Relaxed structures: BaOs on amorphous HfSiO4

The learned potential PET-MAD made the oxide and the electrode by melting and quenching. DFT then relaxed the atoms toward forces of 0.1 eV/Å.

A periodic stack of oxide and electrode (Ba16Hf19O76Os15Si19), relaxed in r2SCAN:
145
Lattice="10.5 0 0 0 10.5 0 0 0 25.5572" pbc="T T T"
O 1.121 0.849 0.116
Si 10.22 1.643 0.432
O 7.501 7.005 0.466
O 2.346 9.159 0.485
O 10.272 6.158 0.848
Hf 9.581 8.006 0.812
O 5.381 8.704 0.777
O 5.664 4.871 1.1
O 3.588 6.563 1.373
Si 6.736 8.156 1.388
O 7.972 9.218 1.39
Hf 5.537 1.473 1.805
Si 4.241 5.227 1.905
O 10.047 1.552 2.029
O 10.42 9.397 2.028
O 3.222 4.013 2.123
Hf 1.807 10.262 2.079
O 3.372 1.15 2.194
O 8.61 4.465 2.176
Si 9.81 5.53 2.258
Hf 6.754 4.049 2.716
Hf 8.767 0.081 2.88
O 6.778 0.475 2.905
O 9.164 6.971 2.864
O 6.639 7.629 2.936
O 0.586 5.187 3.155
O 2.471 8.844 3.288
O 5.04 5.444 3.387
O 5.144 2.742 3.478
Hf 3.104 2.629 3.612
Si 8.002 7.601 3.848
O 1.479 0.829 4.107
O 8.48 9.064 4.251
O 8.957 1.201 4.545
O 7.137 3.961 4.738
Si 2.594 8.16 4.738
Si 4.41 5.79 4.87
O 4.001 7.346 4.902
O 3.164 4.762 5.004
Hf 1.122 5.115 5.014
O 7.803 6.594 5.101
O 9.807 4.044 5.16
O 1.437 7.141 5.214
O 3.671 1.383 5.3
Hf 0.028 2.067 5.299
Ba 6.379 1.389 5.404
Si 2.357 0.476 5.513
Si 7.122 5.243 5.704
O 2.648 9.412 5.808
O 5.554 5.566 6.016
O 1.257 1.005 6.588
Si 9.521 4.277 6.774
O 8.009 4.87 7.042
O 0.229 5.322 7.053
O 9.721 2.737 7.232
Ba 0.161 7.768 8.201
Ba 0.922 1.948 9.032
Ba 4.413 7.926 10.152
Ba 7.897 9.888 10.624
Ba 8.058 4.677 10.817
Ba 1.77 5.487 11.379
Os 9.495 7.505 11.405
Os 10.498 0.481 11.566
Ba 3.158 1.022 11.73
Os 1.055 8.763 11.742
Os 10.39 2.739 12.421
Os 7.319 7.314 12.623
Os 5.301 8.786 12.873
Os 4.727 6.383 13.093
Ba 6.818 1.689 13.437
Os 2.855 8.233 13.353
Os 7.09 5.178 13.848
Os 1.538 3.671 13.996
Os 9.076 3.854 14.099
Ba 10.192 6.864 14.348
Os 3.469 2.358 14.55
Os 3.782 10.282 14.476
Ba 0.414 0.469 14.589
Os 2.822 5.671 14.557
Os 4.853 4.328 14.752
Ba 6.014 7.893 15.697
Ba 7.725 4.212 17.047
Ba 4.998 1.475 17.179
Ba 1.73 3.832 17.15
Ba 2.392 8.457 17.274
O 6.215 6.224 17.916
O 6.921 8.882 18.522
O 4.209 10.014 18.823
Si 6.772 7.328 18.941
O 5.669 3.736 19.195
O 2.722 5.995 19.16
Hf 4.7 5.543 19.451
O 8.145 2.691 19.552
O 8.117 6.705 19.617
O 9.957 8.697 19.563
O 1.778 9.854 19.744
O 6.078 1.166 19.832
O 5.466 7.396 19.94
Si 3.178 0.074 19.961
O 0.124 6.182 19.975
Si 6.578 2.71 20.066
Hf 5.955 9.715 20.116
O 1.493 3.978 20.22
Si 9.496 7.316 20.185
O 3.055 1.655 20.259
Si 1.606 5.576 20.306
O 0.263 1.4 20.743
Hf 0.163 9.883 21.052
Hf 8.885 1.931 21.322
O 4.501 5.239 21.309
O 4.067 9.915 21.261
Hf 1.755 2.542 21.611
O 6.807 2.945 21.641
O 6.851 8.854 21.661
O 1.972 6.093 21.792
O 9.307 7.718 21.822
O 1.253 8.74 22.426
O 10.113 3.032 22.628
Si 7.847 8.084 22.64
Si 3.856 0.084 22.769
O 2.358 0.778 22.773
O 5.015 1.125 22.947
O 2.612 3.659 22.992
O 7.932 1.234 23.105
Hf 3.701 5.27 23.102
O 10.285 0.139 23.175
O 7.429 6.667 23.219
Hf 0.788 6.927 23.296
Hf 6.291 2.435 23.692
O 10.139 5.379 23.724
Si 8.824 0.129 23.868
O 5.314 4.189 23.876
O 8.194 9.125 23.868
O 3.605 9.436 23.881
Si 9.604 3.883 23.953
O 7.953 3.947 24.185
Hf 1.502 9.903 24.214
O 2.458 6.629 24.258
O 4.975 6.633 24.293
Hf 6.647 5.601 24.684
O 0.171 8.342 24.732
O 10.183 3.093 25.273
O 9.037 0.656 25.385
Hf 3.799 7.84 25.44
O 6.032 1.692 25.488

A periodic stack of oxide and electrode (Ba16Hf19O76Os15Si19), relaxed in r2SCAN:
145
Lattice="10.5 0 0 0 10.5 0 0 0 25.4776" pbc="T T T"
O 1.114 4.424 0.143
O 2.252 10.451 0.132
O 4.875 0.704 0.193
O 8.472 0.88 0.176
O 3.2 2.673 0.616
Si 2.635 4.245 0.631
O 7.136 8.615 0.691
Hf 0.971 9.239 0.896
Hf 5.363 9.294 0.916
O 9.488 3.003 1.288
Hf 8.337 7.227 1.319
Si 9.276 1.415 1.479
O 0.163 0.624 1.746
O 9.237 5.377 1.69
Hf 4.787 1.994 1.765
O 5.726 3.702 1.889
O 6.746 6.249 2.131
O 2.709 4.603 2.23
O 9.733 8.499 2.304
O 6.087 0.382 2.353
O 4.465 8.345 2.407
O 8.393 1.45 2.895
Si 6.272 4.897 2.866
O 2.185 9.493 2.874
O 3.587 1.575 3.24
Hf 9.412 4.032 3.152
O 0.875 2.919 3.357
Hf 1.581 0.9 3.503
Si 1.727 4.345 3.46
Si 7.162 0.536 3.569
O 0.512 5.423 3.584
Si 3.495 8.764 3.612
O 7.526 4.258 3.681
Si 9.526 9.099 3.84
O 5.115 5.187 4.003
O 7.939 9.625 3.967
O 10.484 10.307 4.304
O 2.946 7.557 4.583
O 4.265 9.765 4.608
O 6.389 1.173 4.825
O 2.617 4.366 4.795
O 9.561 7.801 4.827
Si 4.173 4.642 5.185
O 2.231 1.199 5.329
O 9.607 4.226 5.304
Hf 4.274 1.071 5.394
Hf 10.276 6.087 5.596
O 4.68 3.238 5.822
Si 2.95 7.133 6.161
O 4.034 5.865 6.307
O 1.474 6.505 6.523
Ba 10.477 1.805 6.559
Ba 7.627 8.625 6.698
Ba 7.318 3.802 6.763
O 3.245 8.291 7.248
O 4.116 0.331 7.272
Si 3.004 9.823 8.175
Ba 3.329 3.384 8.269
Os 9.254 0.056 8.764
Ba 0.829 7.38 9.1
Os 1.091 0.341 9.186
Ba 5.808 0.338 9.553
Os 8.415 2.195 9.558
Os 0.189 2.864 10.008
Os 6.36 3.364 10.178
Ba 4.706 6.689 10.362
Os 2.946 9.906 10.595
Os 2.333 1.903 10.78
Ba 8.668 5.229 10.855
Os 1.893 4.41 10.984
Os 4.371 3.275 11.567
Ba 9.546 10.293 11.709
Os 3.858 0.876 12.482
Os 5.149 9.4 12.501
Os 3.291 5.048 12.867
Ba 6.886 1.887 13.099
Ba 2.351 8.162 13.516
Ba 1.019 2.856 13.612
Os 4.163 3.254 14.286
Ba 5.912 6.434 14.448
Os 3.806 0.967 14.912
Os 5.046 9.485 14.859
Ba 2.981 4.205 16.918
Ba 6.268 1.453 16.96
Ba 2.982 9.235 17.496
O 0.403 8.889 18.334
O 0.049 1.101 18.376
O 10.068 3.75 18.787
O 4.691 2.772 19.077
O 1.984 2.683 19.208
O 9.618 6.371 19.209
Si 10.416 10.19 19.174
Si 0.348 2.426 19.31
O 7.534 4.543 19.296
Si 9.104 4.881 19.558
O 8.919 9.782 19.707
Si 3.401 2.17 19.914
O 3.376 0.569 20.092
Hf 0.329 7.72 20.098
O 2.408 8.098 20.099
Hf 5.785 4.211 20.197
O 4.581 5.696 20.158
O 0.812 9.98 20.547
O 10.297 1.931 20.74
O 1.185 6.037 21.001
O 9.406 4.669 21.157
O 3.593 2.984 21.317
Hf 3.25 6.645 21.322
O 6.708 0.309 21.353
O 7.109 7.848 21.532
Hf 8.262 9.484 21.53
Hf 2.749 9.691 21.502
O 4.491 8.353 21.742
O 1.228 3.634 21.9
Si 0.313 4.965 21.887
O 9.861 8.124 21.91
O 6.308 4.158 22.036
Hf 0.401 1.759 22.606
Si 5.877 7.972 22.567
Si 6.006 0.346 22.801
O 4.388 0.42 22.843
Si 2.99 3.556 22.766
O 3.097 5.194 22.821
O 2.067 7.927 22.815
O 1.801 0.337 22.866
O 9.138 0.394 22.934
O 0.018 5.507 23.378
O 5.562 6.612 23.439
O 6.397 9.332 23.403
O 6.848 1.446 23.707
O 2.006 2.609 23.741
O 4.359 3.134 23.701
Hf 0.15 7.647 23.817
O 9.505 2.612 23.949
Hf 5.829 4.582 23.866
Si 8.43 1.347 24.095
Hf 3.28 6.946 24.348
Hf 3.255 1.143 24.451
O 7.537 4.386 24.758
O 10.201 9.222 24.891
O 4.31 8.439 24.984
O 9.191 6.701 25.061
Hf 9.572 4.597 25.231
O 3.749 5.217 25.392
O 1.578 7.508 25.412

A periodic stack of oxide and electrode (Ba16Hf19O76Os15Si19), relaxed in r2SCAN:
145
Lattice="10.5 0 0 0 10.5 0 0 0 25.2017" pbc="T T T"
O 3.334 6.107 0.264
O 5.159 10.187 0.259
Hf 0.655 2.961 0.457
Hf 9.743 6.493 0.592
O 0.894 7.692 0.721
O 9.202 2.555 0.86
Si 1.782 9.001 0.971
O 7.65 10.304 1.081
O 5.673 7.75 1.403
O 3.32 8.566 1.512
Si 4.837 9.173 1.462
O 8.513 7.587 1.611
O 6.921 3.151 1.832
Hf 4.276 6.406 1.887
O 1.77 3.025 2.073
O 4.334 4.212 2.212
O 10.253 5.254 2.226
O 1.194 9.865 2.221
O 4.034 1.648 2.618
Si 3.2 3.001 2.746
Hf 7.601 8.973 2.67
Si 5.878 3.898 2.799
O 5.452 9.696 2.85
Hf 8.407 2.022 2.961
O 6.332 5.461 3.064
O 10.233 1.302 3.231
Si 0.221 10.294 3.431
O 3.322 6.738 3.571
O 9.409 9.338 3.564
O 7.259 0.591 3.717
Si 10.332 5.472 3.797
Hf 5.195 0.876 4.083
O 5.661 3.006 4.105
O 0.753 6.803 4.24
O 2.99 3.426 4.302
O 7.119 7.687 4.281
O 8.865 5.869 4.371
Si 7.226 6.075 4.378
O 8.203 3.14 4.484
O 0.514 4.276 4.7
O 3.645 10.316 4.697
Si 2.307 6.893 4.804
O 0.961 10.168 4.912
Si 2 4.109 5.372
Si 2.441 9.872 5.624
O 6.705 5.294 5.677
O 2.414 8.216 5.73
O 2.488 5.611 5.796
Ba 9.46 8.135 5.859
Hf 6.71 3.256 6
O 5.375 1.53 6.128
O 2.059 3.201 6.699
O 2.544 0.137 7.043
O 7.997 2.676 7.295
Ba 10.423 1.783 7.37
Hf 3.684 2.067 7.42
Ba 6.839 0.619 8.502
Ba 8.008 4.504 9.346
Ba 2.026 5.093 9.259
Os 4.812 3.212 9.386
Ba 2.898 9.509 9.81
Os 2.884 2.026 10.194
Os 0.408 2.282 10.635
Ba 9.725 9.153 10.592
Ba 5.768 7.158 10.921
Os 6.135 2.082 11.086
Os 8.561 2.234 11.294
Os 7.188 10.435 11.763
Os 1.706 0.726 12.101
Os 10.135 4.296 12.052
Os 1.059 6.402 12.237
Os 8.917 6.341 12.396
Ba 3.115 3.758 12.757
Os 1.55 9.009 12.991
Os 3.177 7.212 13.211
Os 7.514 8.584 13.245
Ba 6.992 4.38 13.626
Ba 4.717 10.479 13.57
Os 9.896 8.161 13.735
Ba 9.6 0.998 13.897
Os 5.499 7.366 13.978
Ba 0.74 5.646 15.195
Ba 1.915 9.266 16.095
Ba 7.972 8.087 16.524
O 1.517 7.012 17.505
Ba 4.402 6.657 18.01
O 10.468 8.961 18.372
O 9.516 6.502 18.576
Si 0.397 7.361 18.601
O 8.18 10.168 18.935
O 5.432 10.369 18.912
O 6.716 7.979 18.97
O 2.767 0.784 19.111
O 0.141 0.88 19.31
O 6.028 5.36 19.542
Si 6.757 9.502 19.5
Si 9.744 10.014 19.451
O 1.485 3.186 19.721
O 3.522 8.765 19.741
Si 3.99 10.334 19.713
Si 1.516 1.568 19.865
Hf 7.918 5.855 19.96
O 8.324 3.884 20.139
O 1.056 7.163 20.126
O 3.21 5.604 20.396
Hf 1.312 4.963 20.757
O 9.803 9.382 20.903
O 6.545 9.616 21.117
O 4.183 0.409 21.204
O 7.634 1.48 21.213
Hf 5.167 4.874 21.293
Si 8.396 2.872 21.384
O 9.919 5.664 21.394
Hf 3.066 7.677 21.428
O 1.679 1.295 21.545
O 5.505 2.937 21.515
O 8.183 7.388 21.497
O 9.947 2.454 21.614
O 4.839 6.834 21.898
Hf 10.34 7.729 21.903
Hf 5.907 1.132 22.087
O 1.605 8.98 22.164
O 1.471 3.828 22.425
Hf 6.4 7.956 22.443
Si 0.775 2.354 22.463
O 1.763 6.405 22.478
O 8.043 3.537 22.899
O 4.086 8.924 22.852
Hf 8.321 5.669 22.959
O 3.982 4.401 23.076
Hf 2.804 10.353 23.087
O 4.123 1.558 23.472
O 9.655 7.109 23.749
O 6.942 9.134 23.913
O 0.701 1.816 23.963
Hf 2.321 5.217 24.037
O 6.918 1.222 24.08
Si 4.168 3.077 24.075
O 5.547 3.393 24.837
Hf 7.533 3.205 24.939
O 2.768 3.319 24.897
O 0.553 4.786 24.939
O 2.077 9.934 24.893
O 8.221 5.112 24.985
Si 6.743 10.34 24.95

A periodic stack of oxide and electrode (Ba16Hf19O76Os15Si19), relaxed in r2SCAN:
145
Lattice="10.5 0 0 0 10.5 0 0 0 26.6571" pbc="T T T"
O 7.556 1.514 0.028
Si 1.103 1.081 0.111
O 6.891 4.252 0.098
O 9.899 5.785 0.448
O 1.186 9.988 0.369
Hf 4.025 5.437 0.492
Si 8.94 1.783 0.803
O 7.433 6.556 1.114
O 2.264 4.631 1.329
Hf 1.053 6.155 1.339
O 9.203 3.234 1.404
O 1.489 1.828 1.48
O 4.862 1.858 1.467
O 10.274 8.111 1.5
Si 3.792 8.635 1.474
Si 0.99 9.137 1.711
O 4.759 7.367 1.774
O 2.236 8.015 1.769
O 9.138 0.748 2.089
Hf 3.217 2.812 2.109
Hf 8.784 5.035 2.072
O 4.566 4.641 2.344
O 7.303 9.318 2.281
O 3.928 9.816 2.553
O 0.135 5.4 2.967
Hf 6.503 7.597 2.957
O 1.011 10.006 3.041
Si 8.013 0.039 3.083
Hf 0.859 1.635 3.59
O 8.364 6.864 3.555
O 7.971 4.153 3.655
O 7.106 1.159 3.764
O 2.107 3.479 3.783
Si 4.636 4.988 3.949
O 5.76 6.119 4.214
Si 4.231 9.785 4.157
O 5.51 8.765 4.313
O 8.887 9.809 4.292
O 3.222 5.681 4.53
O 4.942 3.579 4.693
O 4.627 0.711 4.778
O 10.241 3.226 4.814
Hf 1.317 4.886 4.871
O 0.215 7.494 4.939
Si 8.754 3.926 5.019
Si 9.18 6.975 4.982
O 2.987 9.12 4.99
Hf 0.918 9.656 5.104
Hf 3.264 2.338 5.248
O 1.716 1.019 5.548
Hf 6.35 1.713 5.585
O 9.283 5.422 5.597
Si 8.524 9.603 5.897
O 8.248 7.967 5.954
O 7.918 3.026 6.069
Ba 4.561 7.353 6.279
O 7.343 0.088 6.383
O 2.042 3.799 6.421
O 9.972 9.919 6.586
O 4.819 2.155 6.821
Ba 10.382 1.973 7.245
Ba 3.703 3.528 8.524
Ba 8.712 2.531 12.405
Ba 5.634 6.338 12.669
Ba 5.177 0.242 12.774
Ba 2.315 3.218 13.004
Ba 9.364 7.426 13.463
Os 5.733 3.479 14.139
Os 8.271 10.23 14.504
Os 7.747 4.766 14.774
Os 10.123 4.265 14.936
Ba 2.644 7.827 14.867
Os 2.335 0.611 15.119
Os 6.623 1.577 15.229
Os 6.404 8.897 15.331
Os 9.121 1.917 15.454
Os 0.047 10.353 15.52
Os 4.409 5.042 15.603
Os 1.969 4.652 15.712
Os 6.354 6.497 15.713
Os 4.049 2.466 15.751
Os 4.601 10.446 15.823
Os 1.045 2.41 16.176
Ba 9.865 6.449 17.17
Ba 6.709 3.541 17.618
Ba 8.217 10.191 17.66
Ba 5.035 7.818 18.163
Ba 2.223 0.047 18.274
Ba 2.77 4.099 18.637
O 0.456 7.584 19.651
O 5.294 2.423 19.991
O 7.325 0.666 20.301
O 8.678 8.996 20.331
Si 10.231 8.711 20.646
Si 6.618 2.061 20.833
O 0.592 10.025 20.775
O 3.415 0.212 21.031
O 7.801 3.155 21.03
O 1.346 5.359 21.021
Si 1.281 6.94 20.976
O 2.245 2.877 21.131
O 2.593 7.762 21.326
Si 7.628 9.869 21.264
O 6.312 8.93 21.39
Ba 10.28 1.851 21.529
Hf 3.982 1.977 21.634
O 4.187 4.491 21.903
O 0.014 7.652 21.955
O 6.026 1.923 22.351
Hf 2.55 9.568 22.398
Hf 2.178 4.34 22.627
O 5.349 6.834 22.626
O 8.226 10.342 22.668
O 7.939 7.456 22.788
Si 6.442 8.003 22.752
Hf 7.595 3.564 23.065
O 9.125 4.753 23.082
Si 4.868 5.366 23.088
O 1.39 0.555 23.219
O 3.355 2.552 23.517
Hf 9.518 6.602 23.648
O 0.973 3.074 23.664
O 1.166 6.013 23.7
O 6.061 4.57 23.805
Si 1.978 1.829 24.04
O 3.5 5.582 23.995
O 6.148 9.026 24.005
O 8.229 2.104 24.115
O 2.837 8.218 24.142
Hf 7.492 0.308 24.632
Si 2.375 6.718 24.564
Hf 4.407 9.682 24.809
O 10.279 7.724 25.114
O 5.549 0.85 25.174
O 8.02 6.399 25.303
O 2.148 1.473 25.61
O 8.272 9.504 25.839
O 5.424 6.359 25.977
O 2.401 6.467 26.173
O 4.2 3.739 26.281
Si 6.882 5.807 26.318
O 10.094 1.435 26.357
Hf 9.004 7.839 26.54
Hf 5.706 2.459 26.55
O 3.872 9.187 26.654

A periodic stack of oxide and electrode (Ba16Hf19O76Os15Si19), relaxed in r2SCAN:
145
Lattice="10.5 0 0 0 10.5 0 0 0 26.7571" pbc="T T T"
O 0.807 5.494 0.003
Hf 2.748 5.992 0.101
O 4.834 2.137 0.37
O 0.617 9.185 0.387
O 9.398 2.289 0.494
O 3.76 7.788 0.473
O 6.217 4.435 0.572
Si 5.152 3.453 1.229
O 8.535 9.958 1.274
O 3.686 4.209 1.449
O 8.665 5.278 1.588
O 7.014 7.168 1.632
Si 3.957 8.473 1.992
Si 0.942 9.161 1.962
Hf 9.298 1.266 2.122
O 2.237 6.048 2.11
O 5.24 9.463 2.086
Hf 0.036 5.719 2.253
O 2.522 9.144 2.317
Hf 7.137 8.952 2.362
O 0.43 0.119 2.615
O 1.185 3.81 2.603
Si 2.595 4.543 2.646
O 0.116 7.898 2.601
O 5.593 3.01 2.724
O 7.483 1.184 2.979
O 4.283 7.306 3.056
Hf 7.723 5.915 3.359
Si 6.777 2.469 3.69
O 9.95 2.117 3.877
O 7.796 3.718 4
O 7.961 8.088 3.951
O 3.345 4.53 4.103
O 0.657 5.901 4.358
O 2.899 1.079 4.521
Hf 0.936 0.932 4.59
Hf 9.959 4.173 4.593
Hf 9.919 7.461 4.603
O 0.805 9.279 4.76
O 5.99 5.899 4.855
Hf 4.213 6.6 4.867
O 6.109 1.986 5.097
O 8.749 5.716 5.333
O 1.293 3.394 5.478
Si 2.704 4.147 5.647
Hf 4.323 1.389 5.76
O 4.221 8.309 5.809
O 2.937 5.619 6.288
O 3.778 3.151 6.387
Si 0.698 9.358 6.408
O 0.408 0.465 6.471
Ba 6.929 4.462 6.668
O 10.2 8.124 6.694
O 4.309 0.036 7.162
Si 3.754 8.994 7.21
O 2.089 9.054 7.196
O 4.092 8.08 8.461
Ba 1.623 6.818 8.619
Ba 5.804 7.695 10.273
Os 0.624 6.792 11.831
Os 2.643 8.122 11.971
Ba 9.644 9.716 11.994
Ba 8.509 4.405 12.33
Ba 5.959 0.974 12.536
Ba 3.299 4.995 12.689
Os 6.968 8.175 13.293
Os 4.612 8.51 13.3
Ba 2.167 0.77 13.633
Os 1.349 8.107 13.941
Os 0.347 5.709 14.043
Os 9.085 7.325 13.98
Os 0.546 3.404 14.629
Os 9.121 1.981 14.737
Os 6.868 2.791 14.967
Ba 5.893 5.975 15.347
Os 4.532 2.317 15.402
Os 3.381 8.563 15.395
Os 2.311 6.264 15.496
Os 2.675 3.894 15.779
Ba 6.835 10.001 15.844
Os 3.801 0.221 16.421
Ba 10.413 8.66 16.605
Ba 9.169 4.602 16.732
Ba 1.427 1.681 17.592
Ba 5.542 2.768 18.215
Ba 2.915 6.126 18.353
O 8.544 7.029 19.033
Ba 4.453 9.444 19.322
O 10.15 9.272 19.357
Hf 6.809 5.942 19.547
O 7.87 4.181 19.57
O 5.001 5.043 20.031
Si 9.439 7.939 20.001
O 1.299 1.008 20.413
O 6.233 7.58 20.561
O 9.03 2.026 20.701
O 0.064 7.052 20.742
Hf 9.974 0.287 20.752
O 3.215 2.82 20.808
Si 8.693 3.618 20.865
O 10.091 4.448 21.019
O 8.541 8.76 21.134
O 1.996 5.487 21.2
Si 2.484 1.513 21.408
Hf 3.732 4.653 21.478
O 3.619 0.346 21.587
Si 0.428 5.719 21.614
Si 7.019 8.433 21.684
O 6.292 9.859 21.757
O 7.792 3.912 22.194
O 5.997 2.048 22.456
O 10.46 10.268 22.513
Hf 5.088 0.376 22.931
O 1.898 1.79 22.903
O 4.567 5.748 22.951
O 7.098 7.782 23.149
O 0.194 5.943 23.179
Si 6.96 3.049 23.298
O 3.368 3.717 23.545
Si 0.427 9.942 24.018
Si 2.14 2.778 24.167
O 6.007 3.985 24.237
Si 4.577 4.739 24.205
O 2.034 9.822 24.182
O 8.021 2.308 24.259
O 4.962 8.91 24.266
O 0.719 3.439 24.493
O 10.29 8.499 24.488
Si 6.465 8.207 24.603
O 4.792 1.112 24.709
O 10.138 0.44 25.066
Hf 0.026 6.446 25.118
O 2.066 7.172 25.321
O 7.4 9.332 25.297
Hf 9.518 2.889 25.381
Hf 3.236 8.863 25.41
O 8.937 4.815 25.481
O 6.321 6.891 25.5
O 2.644 2.193 25.583
O 4.001 5.086 25.634
Si 3.953 1.33 26.055
Hf 9.239 9.321 26.16
O 9.07 7.295 26.3
O 3.475 10.402 26.61
Hf 7.559 5.824 26.728

A periodic stack of oxide and electrode (Ba16Hf19O76Os15Si19), relaxed in r2SCAN:
145
Lattice="10.5 0 0 0 10.5 0 0 0 26.3395" pbc="T T T"
O 4.993 3.526 0.176
Si 2.579 9.618 0.216
Si 3.4 3.823 0.279
O 7.04 5.058 0.306
Si 6.149 6.426 0.263
O 2.924 8.031 0.275
Si 6.607 3.491 0.356
O 2.902 5.37 0.505
O 7.065 7.678 0.64
O 6.4 0.008 0.921
O 10.33 5.749 0.881
Si 10.073 10.035 0.851
O 3.715 10.473 0.977
O 1.228 10.023 1.146
Si 3.36 6.767 1.247
O 4.961 6.501 1.373
O 2.956 3.032 1.637
O 9.354 8.805 1.575
O 7.214 2.857 1.702
O 9.734 0.83 1.769
Si 5.037 0.062 1.893
Hf 7.455 8.912 2.108
O 0.148 2.984 2.343
Hf 0.076 4.928 2.67
O 2.727 7.079 2.674
O 5.311 9.145 2.691
Hf 8.664 2.304 2.875
Hf 1.032 0.97 2.971
O 4.868 1.203 2.969
Si 3.011 3.461 3.195
O 7.709 0.178 3.376
O 2.021 4.707 3.442
O 8.941 4.221 3.715
O 7.285 7.792 3.772
O 2.412 2.119 3.956
O 4.402 3.643 3.977
O 1.435 9.97 4.083
O 0.31 6.318 4.227
O 10.089 1.404 4.372
O 4.729 6.439 4.472
Hf 2.564 6.509 4.646
Hf 5.159 8.357 4.573
O 7.474 2.297 4.695
Si 7.255 0.662 4.855
Hf 4.326 1.662 4.934
O 5.772 0.167 5.292
Si 7.561 7.279 5.308
O 3.337 8.412 5.261
O 7.235 5.692 5.407
Hf 8.46 4.003 5.79
Hf 5.192 4.836 5.805
Si 10.328 6.66 5.752
O 9.052 7.671 5.784
Si 9.747 1.096 5.937
O 8.338 0.241 6.005
Hf 1.82 9.589 6.043
O 3.098 0.626 6.14
O 3.094 5.243 6.08
O 6.437 8.112 6.124
O 1.161 7.476 6.224
O 4.671 2.9 6.44
O 9.879 5.316 6.53
O 9.574 2.521 6.692
O 0.323 0.241 6.754
Ba 2.059 2.84 7.504
Ba 4.688 10.259 8.364
Ba 3.14 6.709 8.582
Ba 8.81 0.616 9.001
Ba 5.746 3.399 9.037
Ba 7.319 6.806 9.194
Ba 10.088 3.78 10.255
Ba 0.107 8.286 10.431
Os 2.946 2.263 10.783
Os 5.314 8.324 11.046
Os 0.899 0.842 11.236
Os 3 4.659 11.161
Os 5.151 0.654 11.338
Os 7.257 9.78 11.297
Os 5.146 5.891 11.485
Os 2.973 10.043 11.501
Os 7.34 2.104 11.849
Os 3.062 7.64 11.914
Os 4.968 3.081 12.022
Os 7.182 4.596 11.984
Os 9.193 0.505 12.192
Os 1.316 6.001 12.335
Os 9.425 5.506 12.353
Ba 7.688 7.593 13.541
Ba 1.633 2.816 13.585
Ba 1.034 9.16 14.038
Ba 5.293 0.139 14.132
Ba 4.031 5.703 14.388
Ba 8.395 3.257 14.594
Hf 0.08 2.806 19.045
O 9.18 4.228 19.217
O 9.827 1.141 19.735
O 1.829 2.257 19.815
O 8.853 6.882 19.93
Si 8.442 5.245 20.204
Ba 1.498 9.898 20.193
O 6.826 5.186 20.312
Ba 6.381 8.401 20.337
O 3.856 3.628 20.807
O 7.725 0.332 20.977
Si 9.196 1.037 21.243
Si 2.669 2.623 21.183
O 6.034 2.34 21.378
Si 9.564 6.944 21.446
O 0.631 7.253 21.519
Hf 5.555 4.269 21.602
O 9.17 5.361 21.717
Si 6.541 0.953 21.934
O 3.074 1.19 21.908
O 9.026 2.484 21.942
O 5.489 10.237 22.004
O 10.086 0.013 22.115
O 1.692 3.412 22.213
O 8.681 7.999 22.318
O 1.842 9.394 22.715
O 4.425 5.587 22.759
O 6.322 7.393 22.932
Hf 3.735 10.149 23.072
O 6.822 4.25 23.173
Hf 1.841 7.359 23.169
O 7.265 1.236 23.396
Hf 8.245 3.139 23.689
Si 4.97 6.795 23.655
Si 7.739 7.827 23.663
O 3.789 7.939 23.698
Hf 0.391 10.255 23.995
Hf 1.165 3.487 24.06
O 0.32 1.707 24.192
O 1.334 5.641 24.161
O 0.406 7.981 24.436
O 7.47 9.207 24.419
O 4.934 0.197 24.631
O 9.75 4.23 24.586
O 8.386 6.714 24.609
O 2.248 10.133 25.07
Hf 6.716 0.355 25.177
O 5.401 6.483 25.171
O 2.636 3.244 25.344
Hf 10.159 6.155 25.287
O 7.246 2.523 25.518
O 9.693 10.216 25.663
